Relaxed point defects in ReTe2 (P-1)

Each is one defect in a periodic cell, named by the atoms that it adds and removes. Nearby atoms may have rearranged, and its site needn't be the most stable one. Unless it was free, the lattice is the bulk crystal's, which may come from another functional.

One interstitial Cu atom (CuRe32Te64, charge +1), relaxed in r2SCAN+rVV10:
97
Lattice="6.9542 12.5459 0.2536 12.3135 -1.6048 -7.2115 -3.5581 -3.2263 -14.1596" pbc="T T T"
Te 9.502 1.018 -19.726
Te 12.994 7.291 -19.608
Te 7.913 -2.415 -19.504
Te 11.391 3.878 -19.379
Te 11.431 0.315 -16.285
Te 4.379 0.322 -16.182
Te 14.922 6.605 -16.159
Te 7.886 6.597 -16.094
Te 7.799 0.62 -15.976
Te 11.28 6.905 -15.85
Te 6.198 -2.793 -15.741
Te 9.556 -2.586 -15.573
Te 9.679 3.473 -15.631
Te 2.515 -2.579 -15.483
Te 13.033 3.699 -15.464
Te 5.997 3.69 -15.389
Re 9.883 1.018 -14.264
Re 2.838 1.021 -14.153
Re 5.857 1.169 -14.155
Re 12.886 1.177 -14.248
Re -2.443 -1.351 -14.103
Re 4.61 -1.352 -14.139
Re 0.56 -1.2 -14.053
Re 7.615 -1.195 -14.127
Re 6.314 7.293 -14.084
Re 13.365 7.297 -14.133
Re 16.369 7.448 -14.102
Re 1.039 4.936 -13.985
Re 8.087 4.922 -14.043
Re 4.045 5.09 -13.954
Re 11.092 5.075 -14.016
Re 9.326 7.445 -14.034
Te 0.835 2.449 -12.796
Te 7.956 2.41 -12.818
Te 11.302 2.623 -12.654
Te 11.426 8.664 -12.684
Te 4.324 2.675 -12.601
Te 4.367 8.681 -12.639
Te 14.78 8.896 -12.513
Te 9.702 -0.803 -12.419
Te 7.713 8.876 -12.448
Te 2.64 -0.891 -12.315
Te 13.179 5.468 -12.298
Te 6.138 5.492 -12.232
Te 6.066 -0.497 -12.101
Te -1.008 -0.505 -12.044
Te 9.536 5.767 -11.989
Te 2.484 5.784 -11.93
Cu 2.548 1.452 -11.213
Te 13.223 1.943 -9.205
Te 6.191 1.935 -9.142
Te 16.701 8.224 -9.089
Te 9.651 8.208 -9.006
Te 9.582 2.247 -8.901
Te 2.543 2.203 -8.803
Te 13.051 8.519 -8.774
Te 7.979 -1.184 -8.683
Te 6.009 8.51 -8.701
Te 0.937 -1.199 -8.592
Te 11.338 -0.962 -8.507
Te 4.417 5.09 -8.49
Te 11.45 5.089 -8.549
Te 4.288 -0.979 -8.421
Te 14.805 5.315 -8.386
Te 7.77 5.3 -8.307
Re 11.663 2.638 -7.181
Re 6.389 0.26 -7.092
Re 9.393 0.418 -7.065
Re 4.63 2.627 -7.127
Re 7.628 2.784 -7.088
Re 14.659 2.789 -7.149
Re 15.141 8.915 -7.065
Re -0.665 0.252 -7.019
Re 2.345 0.397 -6.965
Re 9.861 6.534 -6.959
Re 8.095 8.901 -6.982
Re 11.102 9.055 -6.955
Re 18.147 9.071 -7.033
Re 2.815 6.531 -6.904
Re 5.823 6.683 -6.866
Re 12.867 6.691 -6.934
Te 2.674 4.011 -5.703
Te 9.715 4.022 -5.737
Te 13.199 10.295 -5.616
Te 6.034 4.232 -5.503
Te 6.147 10.284 -5.543
Te 9.512 10.493 -5.357
Te 4.445 0.807 -5.274
Te 7.907 7.074 -5.146
Te 0.774 1.118 -4.97
Te 7.839 1.11 -5.04
Te 11.311 7.382 -4.907
Te 4.262 7.373 -4.846
Te 4.319 3.85 -1.725
Te 7.785 10.134 -1.64
Te 2.714 0.431 -1.528
Te 6.194 6.697 -1.399

One interstitial Cu atom (CuRe32Te64, charge -1), relaxed in r2SCAN+rVV10:
97
Lattice="6.9542 12.5459 0.2536 12.3135 -1.6048 -7.2115 -3.5581 -3.2263 -14.1596" pbc="T T T"
Te 9.509 1.021 -19.723
Te 12.995 7.293 -19.6
Te 7.915 -2.416 -19.5
Te 11.393 3.872 -19.375
Te 11.427 0.314 -16.295
Te 4.379 0.312 -16.191
Te 14.923 6.603 -16.162
Te 7.878 6.603 -16.086
Te 7.796 0.619 -15.984
Te 11.277 6.913 -15.845
Te 6.201 -2.791 -15.748
Te 9.558 -2.583 -15.574
Te 9.674 3.471 -15.633
Te 2.516 -2.571 -15.48
Te 13.031 3.694 -15.461
Te 5.99 3.689 -15.383
Re 9.888 1.024 -14.266
Re 4.63 -1.357 -14.151
Re 2.841 1.022 -14.163
Re 5.852 1.166 -14.164
Re 12.873 1.179 -14.24
Re -2.445 -1.353 -14.1
Re 0.545 -1.2 -14.054
Re 7.614 -1.202 -14.126
Re 6.313 7.292 -14.073
Re 13.37 7.293 -14.137
Re 16.371 7.446 -14.105
Re 1.041 4.933 -13.978
Re 8.085 4.923 -14.041
Re 11.087 5.078 -14.014
Re 9.321 7.451 -14.03
Re 4.038 5.086 -13.943
Te 0.85 2.435 -12.788
Te 7.951 2.408 -12.821
Te 11.298 2.623 -12.651
Te 11.427 8.672 -12.686
Te 4.328 2.664 -12.569
Te 4.37 8.679 -12.626
Te 14.781 8.897 -12.515
Te 9.705 -0.799 -12.412
Te 7.722 8.892 -12.435
Te 2.645 -0.912 -12.287
Te 13.18 5.461 -12.304
Te 6.136 5.479 -12.221
Te 6.072 -0.491 -12.096
Te -1.009 -0.498 -12.037
Te 9.537 5.767 -11.986
Te 2.481 5.779 -11.918
Cu 2.55 1.397 -11.197
Te 13.226 1.939 -9.202
Te 6.201 1.927 -9.149
Te 16.703 8.222 -9.081
Te 9.658 8.21 -9.018
Te 9.587 2.245 -8.902
Te 2.54 2.245 -8.829
Te 13.057 8.523 -8.774
Te 7.98 -1.185 -8.683
Te 6.011 8.517 -8.711
Te 0.938 -1.185 -8.615
Te 11.457 5.087 -8.551
Te 11.34 -0.964 -8.501
Te 4.415 5.076 -8.5
Te 4.286 -0.967 -8.43
Te 14.813 5.312 -8.381
Te 7.77 5.303 -8.314
Re 11.666 2.64 -7.177
Re 14.662 2.789 -7.151
Re 6.392 0.261 -7.089
Re 9.394 0.417 -7.064
Re 4.647 2.625 -7.124
Re 7.635 2.786 -7.089
Re 15.142 8.916 -7.058
Re -0.66 0.256 -7.02
Re 2.347 0.402 -6.977
Re 9.865 6.538 -6.965
Re 8.102 8.907 -6.993
Re 11.104 9.06 -6.962
Re 18.147 9.068 -7.025
Re 2.82 6.524 -6.907
Re 5.827 6.685 -6.873
Re 12.872 6.692 -6.936
Te 2.675 4.002 -5.703
Te 9.718 4.026 -5.739
Te 6.153 10.288 -5.551
Te 13.196 10.296 -5.617
Te 6.036 4.234 -5.509
Te 9.51 10.51 -5.374
Te 4.439 0.812 -5.275
Te 7.908 7.082 -5.158
Te 0.782 1.121 -4.971
Te 7.838 1.115 -5.04
Te 4.267 7.368 -4.851
Te 11.313 7.387 -4.913
Te 4.325 3.838 -1.732
Te 7.787 10.129 -1.626
Te 2.716 0.428 -1.521
Te 6.198 6.683 -1.382

One interstitial Cu atom (CuRe32Te64, atomic moments summing to 0.8 μB), relaxed in r2SCAN+rVV10:
97
Lattice="6.9542 12.5459 0.2536 12.3135 -1.6048 -7.2115 -3.5581 -3.2263 -14.1596" pbc="T T T"
Te 9.518 1.011 -19.73
Te 12.994 7.291 -19.599
Te 7.924 -2.417 -19.509
Te 11.396 3.859 -19.372
Te 11.441 0.339 -16.273
Te 4.409 0.324 -16.231
Te 14.927 6.607 -16.159
Te 7.871 6.597 -16.086
Te 7.8 0.636 -15.969
Te 6.206 -2.794 -15.759
Te 11.274 6.906 -15.847
Te 9.561 -2.569 -15.566
Te 9.67 3.476 -15.614
Te 2.514 -2.584 -15.51
Te 5.985 3.691 -15.385
Te 13.028 3.704 -15.443
Re 4.618 -1.352 -14.182
Re 2.84 1.012 -14.214
Re 9.874 1.031 -14.237
Re 5.841 1.178 -14.167
Re 12.886 1.189 -14.215
Re -2.448 -1.359 -14.125
Re 0.554 -1.207 -14.087
Re 7.61 -1.19 -14.13
Re 6.308 7.29 -14.07
Re 13.365 7.3 -14.139
Re 16.373 7.456 -14.105
Re 1.043 4.925 -13.97
Re 8.075 4.927 -14.033
Re 11.083 5.085 -14.002
Re 9.318 7.45 -14.036
Re 4.037 5.072 -13.942
Te 0.895 2.371 -12.786
Te 7.929 2.413 -12.812
Te 11.42 8.686 -12.699
Te 4.243 2.62 -12.581
Te 11.291 2.638 -12.632
Te 4.365 8.683 -12.635
Te 7.719 8.895 -12.455
Te 14.776 8.902 -12.52
Te 2.623 -0.812 -12.353
Te 9.685 -0.8 -12.4
Te 13.179 5.477 -12.297
Te 6.12 5.469 -12.224
Te 6.047 -0.497 -12.115
Te -0.988 -0.493 -12.05
Te 9.524 5.782 -11.982
Te 2.486 5.775 -11.915
Cu 1.183 0.749 -10.634
Te 13.215 1.941 -9.219
Te 6.177 1.942 -9.137
Te 16.699 8.212 -9.073
Te 9.653 8.221 -9.011
Te 9.576 2.246 -8.897
Te 2.512 2.263 -8.826
Te 13.051 8.523 -8.765
Te 7.972 -1.183 -8.672
Te 6.016 8.523 -8.704
Te 0.941 -1.126 -8.609
Te 11.328 -0.968 -8.502
Te 4.417 5.089 -8.486
Te 11.455 5.092 -8.548
Te 4.288 -0.96 -8.426
Te 14.816 5.312 -8.367
Te 7.771 5.306 -8.311
Re 11.667 2.635 -7.191
Re 14.668 2.782 -7.165
Re 6.384 0.27 -7.084
Re 9.389 0.42 -7.058
Re 4.631 2.64 -7.106
Re 7.625 2.792 -7.086
Re 15.139 8.91 -7.052
Re -0.664 0.276 -7.003
Re 2.351 0.434 -6.964
Re 9.863 6.543 -6.964
Re 8.102 8.913 -6.982
Re 11.098 9.069 -6.955
Re 18.146 9.063 -7.022
Re 2.82 6.537 -6.898
Re 5.827 6.692 -6.87
Re 12.867 6.693 -6.93
Te 2.675 4.024 -5.679
Te 9.724 4.022 -5.748
Te 13.196 10.299 -5.612
Te 6.036 4.244 -5.498
Te 6.153 10.295 -5.549
Te 9.507 10.519 -5.366
Te 4.444 0.819 -5.261
Te 7.908 7.091 -5.156
Te 0.784 1.124 -4.95
Te 7.835 1.121 -5.036
Te 11.308 7.391 -4.91
Te 4.269 7.385 -4.847
Te 4.308 3.84 -1.77
Te 7.783 10.119 -1.624
Te 2.706 0.414 -1.541
Te 6.189 6.697 -1.405
